Relaxed crystal structures

Cs2CdMnCl6 (P4/mmm), relaxed in r2SCAN+U:
{"group": "P4/mmm", "cell": {"a": 7.337, "c": 5.202}, "sites": [["Cs", "2e", 0, 0.5, 0.5], ["Mn", "1a", 0, 0, 0], ["Cd", "1c", 0.5, 0.5, 0], ["Cl", "4j", 0.2452, 0.2452, 0], ["Cl", "1b", 0, 0, 0.5], ["Cl", "1d", 0.5, 0.5, 0.5]]}

Cs2MnSnCl6 (Fm-3m), relaxed in r2SCAN+U:
{"group": "Fm-3m", "cell": {"a": 10.686}, "sites": [["Cs", "8c", 0.25, 0.25, 0.25], ["Mn", "4a", 0, 0, 0], ["Sn", "4b", 0.5, 0.5, 0.5], ["Cl", "24e", 0.2378, 0, 0]]}

Rb2MnGeCl6 (Fm-3m), relaxed in r2SCAN+U:
{"group": "Fm-3m", "cell": {"a": 10.313}, "sites": [["Rb", "8c", 0.25, 0.25, 0.25], ["Mn", "4a", 0, 0, 0], ["Ge", "4b", 0.5, 0.5, 0.5], ["Cl", "24e", 0.2448, 0, 0]]}

Cs2PbMnCl6 (Fm-3m), relaxed in r2SCAN+U:
{"group": "Fm-3m", "cell": {"a": 10.772}, "sites": [["Cs", "8c", 0.25, 0.25, 0.25], ["Mn", "4a", 0, 0, 0], ["Pb", "4b", 0.5, 0.5, 0.5], ["Cl", "24e", 0.2355, 0, 0]]}

Rb2MnGeCl6 (Fm-3m), relaxed in HSE06:
{"group": "Fm-3m", "cell": {"a": 10.361}, "sites": [["Rb", "8c", 0.25, 0.25, 0.25], ["Mn", "4a", 0, 0, 0], ["Ge", "4b", 0.5, 0.5, 0.5], ["Cl", "24e", 0.2445, 0, 0]]}

Rb2MnGeCl6 (Fm-3m), relaxed in r2SCAN:
{"group": "Fm-3m", "cell": {"a": 10.286}, "sites": [["Rb", "8c", 0.25, 0.25, 0.25], ["Mn", "4a", 0, 0, 0], ["Ge", "4b", 0.5, 0.5, 0.5], ["Cl", "24e", 0.244, 0, 0]]}
